Relaxed structures: Pm-3m ScPd3(110) on Fd-3m ZnAl2O4(110)

2 cells of ScPd3(110) on 1 of ZnAl2O4(110), with [1-10] along [1-10]; the film is strained by +1.6% and +1.6% in the plane and −1.0% along its normal. The learned potential PET-MAD placed the film on the substrate, for up to three pairs of terminations. DFT then relaxed up to 6 Å on each side of the interface, with the rest of the substrate held and the rest of the film rigid, and the same atoms of each slab alone.

The interface (28 Al, 56 O, 30 Pd, 10 Sc and 14 Zn atoms), relaxed in r2SCAN+rVV10:
138
Lattice="5.7 0 0 0 8.0611 0 0 0 48" pbc="T T F"
O 2.866 4.608 6.938
O 2.851 1.198 7.422
Al 2.853 3.015 7.469
Zn 2.852 5.989 8.247
O 1.526 2.832 8.695
O 4.173 2.827 8.703
O 1.37 7.19 8.692
O 4.332 7.191 8.695
Al 1.566 0.882 8.763
Al 4.135 0.881 8.768
Zn 5.697 3.913 8.828
O 0.002 0.923 9.754
Al 0.001 7.003 9.896
O 2.848 1.16 10.044
Al 2.848 3.041 10.163
O 2.85 4.896 10.2
O 0 5.151 10.202
Zn 0 1.968 11.466
O 1.558 3.135 11.508
O 4.139 3.135 11.508
Al 1.438 5.068 11.475
Al 4.261 5.068 11.475
O 1.243 6.94 11.48
O 4.456 6.94 11.48
Zn 2.85 7.971 11.546
O 2.85 4.924 12.745
O 0 5.153 12.745
Al 2.85 3.023 12.907
Al 0 7.053 12.907
O 0 0.893 13.069
O 2.85 1.122 13.069
Al 1.425 1.008 14.332
Al 4.275 1.008 14.332
O 1.587 2.908 14.332
O 4.113 2.908 14.332
Zn 0 4.03 14.332
Zn 2.85 6.046 14.332
O 1.263 7.168 14.332
O 4.437 7.168 14.332
O 0 0.893 15.595
O 2.85 1.122 15.595
Al 2.85 3.023 15.757
Al 0 7.053 15.757
O 2.85 4.924 15.919
O 0 5.153 15.919
Zn 2.85 0 17.182
Zn 0 2.015 17.182
O 1.587 3.137 17.182
O 4.113 3.137 17.182
Al 1.425 5.038 17.182
Al 4.275 5.038 17.182
O 1.263 6.939 17.182
O 4.437 6.939 17.182
O 2.85 4.924 18.445
O 0 5.153 18.445
Al 2.85 3.023 18.607
Al 0 7.053 18.607
O 0 0.893 18.769
O 2.85 1.122 18.769
Al 1.425 1.008 20.032
Al 4.275 1.008 20.032
O 1.587 2.908 20.032
O 4.113 2.908 20.032
Zn 0 4.03 20.032
Zn 2.85 6.046 20.032
O 1.263 7.168 20.032
O 4.437 7.168 20.032
O 0 0.893 21.295
O 2.85 1.122 21.295
Al 2.85 3.023 21.457
Al 0 7.053 21.457
O 2.85 4.924 21.619
O 0 5.153 21.619
Zn 2.848 8.001 22.831
Zn 0 2.03 22.877
O 1.581 3.144 22.86
O 4.122 3.146 22.865
Al 1.423 5.043 22.896
Al 4.277 5.042 22.893
O 1.248 6.932 22.875
O 4.447 6.93 22.874
O 2.855 4.926 24.154
O 5.699 5.13 24.206
Al 2.855 3.053 24.26
O 2.855 1.155 24.353
Al 5.687 7.019 24.355
O 5.678 0.921 24.5
Al 4.194 0.942 25.613
Al 1.473 0.978 25.566
O 1.337 7.231 25.601
O 4.364 7.213 25.634
O 1.57 2.875 25.653
O 4.144 2.864 25.702
Zn 2.856 6.04 25.816
Zn 0.027 4.262 25.99
O 2.801 1.059 26.937
Al 2.884 2.952 27.049
O 2.704 4.72 27.23
Pd 0.168 6.75 27.512
Pd 0.134 2.334 27.64
Sc 1.875 0.497 28.768
Pd 4.634 4.642 28.753
Sc 1.625 4.843 28.896
Pd 4.575 0.548 29.047
Pd 3.094 2.681 29.997
Pd 0.317 2.66 30.233
Pd 3.186 6.626 30.24
Pd 0.32 6.677 30.239
Pd 1.77 0.639 31.547
Pd 1.758 4.639 31.608
Sc 4.622 4.618 31.597
Sc 4.608 0.66 31.664
Pd 3.19 2.64 32.915
Pd 0.349 2.635 32.974
Pd 0.327 6.674 32.967
Pd 3.164 6.666 32.972
Sc 1.745 0.624 34.344
Pd 4.595 0.624 34.344
Sc 1.745 4.655 34.344
Pd 4.595 4.655 34.344
Pd 0.32 2.639 35.733
Pd 3.17 2.639 35.733
Pd 0.32 6.67 35.733
Pd 3.17 6.67 35.733
Pd 1.769 0.625 37.109
Sc 4.593 0.623 37.103
Pd 1.769 4.656 37.109
Sc 4.593 4.653 37.103
Pd 0.319 2.641 38.442
Pd 0.319 6.671 38.442
Pd 3.15 2.64 38.554
Pd 3.15 6.671 38.554
Sc 1.717 0.624 39.832
Pd 4.57 0.625 39.772
Sc 1.717 4.655 39.832
Pd 4.57 4.656 39.772
Pd 0.306 2.641 41.067
Pd 0.306 6.671 41.067

The strained slab of Pm-3m ScPd3(110) alone (30 Pd and 10 Sc atoms), relaxed in r2SCAN+rVV10:
40
Lattice="5.7 0 0 0 8.0611 0 0 0 26.88" pbc="T T F"
Pd 0.38 2.673 6.703
Pd 0.381 6.701 6.703
Sc 1.769 0.656 7.981
Pd 4.617 0.656 7.982
Sc 1.771 4.687 7.981
Pd 4.617 4.687 7.982
Pd 3.165 2.672 9.225
Pd 3.165 6.702 9.225
Pd 0.318 2.672 9.321
Pd 0.318 6.702 9.321
Pd 1.769 0.656 10.665
Sc 4.608 0.656 10.71
Pd 1.769 4.687 10.664
Sc 4.608 4.687 10.711
Pd 3.178 2.671 12.034
Pd 3.178 6.702 12.034
Pd 0.336 2.671 12.053
Pd 0.336 6.702 12.053
Sc 1.753 0.656 13.429
Pd 4.603 0.656 13.429
Sc 1.753 4.687 13.429
Pd 4.603 4.687 13.429
Pd 0.328 2.671 14.818
Pd 3.178 2.671 14.818
Pd 0.328 6.702 14.818
Pd 3.178 6.702 14.818
Pd 1.778 0.657 16.194
Sc 4.602 0.655 16.188
Pd 1.778 4.688 16.194
Sc 4.602 4.685 16.188
Pd 0.328 2.673 17.527
Pd 0.328 6.703 17.527
Pd 3.158 2.672 17.639
Pd 3.158 6.703 17.639
Sc 1.725 0.656 18.917
Pd 4.579 0.657 18.857
Sc 1.725 4.687 18.917
Pd 4.579 4.688 18.857
Pd 0.314 2.673 20.152
Pd 0.314 6.703 20.152

The interface (28 Al, 56 O, 30 Pd, 10 Sc and 14 Zn atoms), relaxed in r2SCAN+rVV10:
138
Lattice="5.7 0 0 0 8.0611 0 0 0 48" pbc="T T F"
O 2.866 4.608 7.073
O 2.851 1.198 7.556
Al 2.853 3.015 7.604
Zn 2.852 5.989 8.382
O 1.526 2.832 8.83
O 4.173 2.827 8.838
O 1.37 7.19 8.827
O 4.332 7.191 8.83
Al 1.566 0.882 8.898
Al 4.135 0.881 8.903
Zn 5.697 3.913 8.962
O 0.002 0.923 9.888
Al 0.001 7.003 10.031
O 2.848 1.16 10.179
Al 2.848 3.041 10.298
O 2.85 4.896 10.335
O 0 5.151 10.337
Zn 0 1.968 11.601
O 1.558 3.135 11.642
O 4.139 3.135 11.643
Al 1.438 5.068 11.61
Al 4.261 5.068 11.609
O 1.243 6.94 11.614
O 4.456 6.94 11.615
Zn 2.85 7.971 11.681
O 2.85 4.924 12.879
O 0 5.153 12.879
Al 2.85 3.023 13.041
Al 0 7.053 13.041
O 0 0.893 13.203
O 2.85 1.122 13.203
Al 1.425 1.008 14.466
Al 4.275 1.008 14.466
O 1.587 2.908 14.466
O 4.113 2.908 14.466
Zn 0 4.03 14.466
Zn 2.85 6.046 14.466
O 1.263 7.168 14.466
O 4.437 7.168 14.466
O 0 0.893 15.729
O 2.85 1.122 15.729
Al 2.85 3.023 15.891
Al 0 7.053 15.891
O 2.85 4.924 16.053
O 0 5.153 16.053
Zn 2.85 0 17.316
Zn 0 2.015 17.316
O 1.587 3.137 17.316
O 4.113 3.137 17.316
Al 1.425 5.038 17.316
Al 4.275 5.038 17.316
O 1.263 6.939 17.316
O 4.437 6.939 17.316
O 2.85 4.924 18.579
O 0 5.153 18.579
Al 2.85 3.023 18.741
Al 0 7.053 18.741
O 0 0.893 18.903
O 2.85 1.122 18.903
Al 1.425 1.008 20.166
Al 4.275 1.008 20.166
O 1.587 2.908 20.166
O 4.113 2.908 20.166
Zn 0 4.03 20.166
Zn 2.85 6.046 20.166
O 1.263 7.168 20.166
O 4.437 7.168 20.166
O 0 0.893 21.429
O 2.85 1.122 21.429
Al 2.85 3.023 21.591
Al 0 7.053 21.591
O 2.85 4.924 21.753
O 0 5.153 21.753
Zn 2.85 7.97 22.935
Zn 0.007 2.034 22.998
O 1.581 3.147 22.997
O 4.126 3.146 22.992
Al 1.419 5.04 23.029
Al 4.284 5.042 23.03
O 1.247 6.92 23.019
O 4.457 6.923 23.021
O 2.849 4.92 24.274
O 2.85 1.17 24.432
Al 2.857 3.063 24.388
O 0.003 5.107 24.361
O 0.03 0.944 24.63
Al 0.013 6.987 24.555
Al 4.213 0.964 25.617
Al 1.534 0.932 25.682
O 1.546 2.823 25.834
O 4.143 2.845 25.812
O 1.343 7.245 25.774
O 4.387 7.265 25.77
Zn 2.862 6.122 25.852
Zn 5.686 4.062 26.107
O 2.945 1.078 27.022
Al 2.788 2.992 27.161
O 2.986 4.769 27.212
Pd 0.9 4.928 28.536
Pd 0.814 0.8 28.663
Sc 3.78 0.698 28.833
Sc 3.97 5.052 28.862
Pd 2.397 2.871 29.807
Pd 5.2 2.878 29.857
Pd 2.32 6.893 30.027
Pd 5.256 6.914 30.078
Sc 0.923 0.912 31.441
Pd 3.775 0.882 31.425
Sc 0.889 4.828 31.436
Pd 3.748 4.866 31.442
Pd 2.335 2.871 32.737
Pd 5.193 2.872 32.751
Pd 2.348 6.903 32.772
Pd 5.196 6.901 32.799
Pd 0.922 0.856 34.161
Sc 3.772 0.856 34.161
Pd 0.922 4.887 34.161
Sc 3.772 4.887 34.161
Pd 2.347 2.871 35.549
Pd 5.197 2.871 35.549
Pd 2.347 6.902 35.549
Pd 5.197 6.902 35.549
Sc 0.923 0.857 36.936
Pd 3.77 0.858 36.908
Sc 0.923 4.887 36.936
Pd 3.77 4.888 36.908
Pd 2.35 2.873 38.268
Pd 5.195 2.873 38.27
Pd 2.35 6.904 38.268
Pd 5.195 6.903 38.27
Pd 0.923 0.858 39.647
Pd 0.923 4.889 39.647
Sc 3.776 0.857 39.712
Sc 3.776 4.887 39.712
Pd 2.369 2.872 40.952
Pd 5.175 2.871 40.955
Pd 2.369 6.903 40.952
Pd 5.175 6.901 40.955

The strained slab of Pm-3m ScPd3(110) alone (30 Pd and 10 Sc atoms), relaxed in r2SCAN+rVV10:
40
Lattice="5.7 0 0 0 8.0611 0 0 0 25.6" pbc="T T F"
Pd 0.938 0.84 6.708
Pd 0.938 4.871 6.708
Sc 3.789 0.841 6.786
Sc 3.789 4.871 6.786
Pd 2.38 2.856 7.872
Pd 5.196 2.856 7.873
Pd 2.38 6.886 7.872
Pd 5.196 6.886 7.873
Pd 3.787 0.84 9.343
Pd 3.787 4.871 9.343
Sc 0.938 0.84 9.379
Sc 0.938 4.87 9.379
Pd 2.364 2.855 10.705
Pd 5.211 2.855 10.706
Pd 2.364 6.886 10.705
Pd 5.211 6.886 10.706
Pd 0.937 0.84 12.098
Sc 3.787 0.84 12.098
Pd 0.937 4.87 12.098
Sc 3.787 4.87 12.098
Pd 2.362 2.855 13.487
Pd 5.212 2.855 13.487
Pd 2.362 6.886 13.487
Pd 5.212 6.886 13.487
Pd 3.786 0.841 14.846
Pd 3.786 4.872 14.846
Sc 0.938 0.84 14.874
Sc 0.938 4.871 14.874
Pd 2.365 2.857 16.206
Pd 5.21 2.856 16.207
Pd 2.365 6.887 16.206
Pd 5.21 6.887 16.207
Pd 0.938 0.842 17.585
Sc 3.791 0.841 17.65
Pd 0.938 4.872 17.585
Sc 3.791 4.871 17.65
Pd 2.384 2.856 18.889
Pd 5.191 2.854 18.892
Pd 2.384 6.886 18.889
Pd 5.191 6.885 18.892

The interface (28 Al, 56 O, 30 Pd, 10 Sc and 14 Zn atoms), relaxed in r2SCAN+rVV10:
138
Lattice="5.7 0 0 0 8.0611 0 0 0 48" pbc="T T F"
O 2.866 4.608 7.213
O 2.851 1.198 7.697
Al 2.853 3.015 7.744
Zn 2.852 5.989 8.521
Al 1.566 0.882 9.038
Al 4.135 0.881 9.043
O 1.526 2.832 8.97
O 4.173 2.827 8.978
O 1.37 7.19 8.967
O 4.332 7.191 8.97
Zn 5.697 3.913 9.102
O 0.002 0.923 10.028
Al 0.001 7.003 10.171
O 2.848 1.16 10.319
Al 2.848 3.041 10.438
O 2.85 4.896 10.475
O 0 5.151 10.477
Zn 0 1.968 11.741
Al 1.438 5.068 11.75
Al 4.261 5.068 11.749
O 1.558 3.135 11.782
O 4.139 3.135 11.783
O 1.243 6.94 11.754
O 4.456 6.94 11.755
Zn 2.85 7.971 11.821
O 2.85 4.924 13.019
O 0 5.153 13.019
Al 2.85 3.023 13.181
Al 0 7.053 13.181
O 0 0.893 13.343
O 2.85 1.122 13.343
Al 1.425 1.008 14.606
Al 4.275 1.008 14.606
O 1.587 2.908 14.606
O 4.113 2.908 14.606
Zn 0 4.03 14.606
Zn 2.85 6.046 14.606
O 1.263 7.168 14.606
O 4.437 7.168 14.606
O 0 0.893 15.869
O 2.85 1.122 15.869
Al 2.85 3.023 16.031
Al 0 7.053 16.031
O 2.85 4.924 16.193
O 0 5.153 16.193
Zn 2.85 0 17.456
Zn 0 2.015 17.456
O 1.587 3.137 17.456
O 4.113 3.137 17.456
Al 1.425 5.038 17.456
Al 4.275 5.038 17.456
O 1.263 6.939 17.456
O 4.437 6.939 17.456
O 2.85 4.924 18.719
O 0 5.153 18.719
Al 2.85 3.023 18.881
Al 0 7.053 18.881
O 0 0.893 19.043
O 2.85 1.122 19.043
Al 1.425 1.008 20.306
Al 4.275 1.008 20.306
O 1.587 2.908 20.306
O 4.113 2.908 20.306
Zn 0 4.03 20.306
Zn 2.85 6.046 20.306
O 1.263 7.168 20.306
O 4.437 7.168 20.306
O 0 0.893 21.569
O 2.85 1.122 21.569
Al 2.85 3.023 21.731
Al 0 7.053 21.731
O 2.85 4.924 21.893
O 0 5.153 21.893
O 1.57 3.138 23.103
O 4.131 3.138 23.102
Zn 2.85 7.949 23.058
Zn 0 2.003 23.17
Al 1.414 5.04 23.181
Al 4.287 5.041 23.181
O 1.239 6.92 23.179
O 4.462 6.92 23.18
Al 2.851 3.03 24.448
O 2.851 4.915 24.422
O 0.001 5.099 24.526
O 2.851 1.121 24.563
Al 0.001 6.969 24.721
O 0.002 0.91 24.822
Al 1.538 0.941 25.82
Al 4.166 0.941 25.82
O 4.142 2.85 25.823
O 1.561 2.85 25.824
O 1.335 7.232 25.968
O 4.369 7.232 25.969
Zn 2.852 6.048 26.087
Zn 0.002 3.989 26.313
Al 2.852 3.044 27.102
O 2.852 1.142 27.173
O 2.856 4.823 27.582
Pd 1.378 7.289 28.474
Pd 4.346 7.289 28.472
Pd 1.273 3.368 28.788
Pd 4.446 3.37 28.779
Sc 2.861 1.155 29.57
Sc 2.862 5.413 29.661
Pd 0.01 1.26 29.84
Pd 0.012 5.455 30.005
Pd 1.461 7.419 31.232
Pd 4.266 7.419 31.232
Pd 1.461 3.326 31.362
Pd 4.276 3.326 31.358
Pd 2.866 1.319 32.619
Pd 2.866 5.384 32.611
Sc 0.015 1.319 32.652
Sc 0.016 5.382 32.676
Pd 1.441 3.351 34.019
Pd 4.291 3.351 34.019
Pd 1.441 7.381 34.019
Pd 4.291 7.381 34.019
Pd 0.016 1.336 35.407
Sc 2.866 1.336 35.407
Pd 0.016 5.366 35.407
Sc 2.866 5.366 35.407
Pd 1.439 3.351 36.786
Pd 4.297 3.352 36.785
Pd 1.439 7.382 36.786
Pd 4.297 7.382 36.785
Sc 0.016 1.335 38.148
Sc 0.016 5.365 38.148
Pd 2.866 1.337 38.159
Pd 2.866 5.367 38.159
Pd 1.458 3.353 39.624
Pd 4.275 3.351 39.622
Pd 1.458 7.384 39.624
Pd 4.275 7.382 39.622
Sc 2.87 1.34 40.73
Sc 2.87 5.371 40.73
Pd 0.018 1.337 40.798
Pd 0.018 5.368 40.798

The strained slab of Pm-3m ScPd3(110) alone (30 Pd and 10 Sc atoms), relaxed in r2SCAN+rVV10:
40
Lattice="5.7 0 0 0 8.0611 0 0 0 25.6" pbc="T T F"
Pd 1.474 3.334 6.717
Pd 4.271 3.334 6.717
Pd 1.474 7.364 6.717
Pd 4.271 7.364 6.717
Pd 0.023 1.319 8.003
Sc 2.873 1.318 7.971
Pd 0.023 5.349 8.003
Sc 2.873 5.349 7.971
Pd 1.45 3.334 9.383
Pd 4.295 3.334 9.384
Pd 1.45 7.364 9.383
Pd 4.295 7.364 9.384
Sc 0.023 1.318 10.733
Sc 0.023 5.349 10.733
Pd 2.873 1.319 10.754
Pd 2.873 5.349 10.754
Pd 1.448 3.334 12.113
Pd 4.298 3.334 12.113
Pd 1.448 7.364 12.113
Pd 4.298 7.364 12.113
Pd 0.023 1.319 13.501
Sc 2.873 1.319 13.501
Pd 0.023 5.349 13.501
Sc 2.873 5.349 13.501
Pd 1.446 3.334 14.88
Pd 4.304 3.334 14.879
Pd 1.446 7.365 14.88
Pd 4.304 7.365 14.879
Sc 0.023 1.317 16.242
Sc 0.023 5.348 16.242
Pd 2.873 1.32 16.253
Pd 2.873 5.35 16.253
Pd 1.465 3.336 17.718
Pd 4.282 3.334 17.716
Pd 1.465 7.367 17.718
Pd 4.282 7.365 17.716
Sc 2.877 1.323 18.824
Sc 2.877 5.354 18.824
Pd 0.025 1.32 18.892
Pd 0.025 5.351 18.892
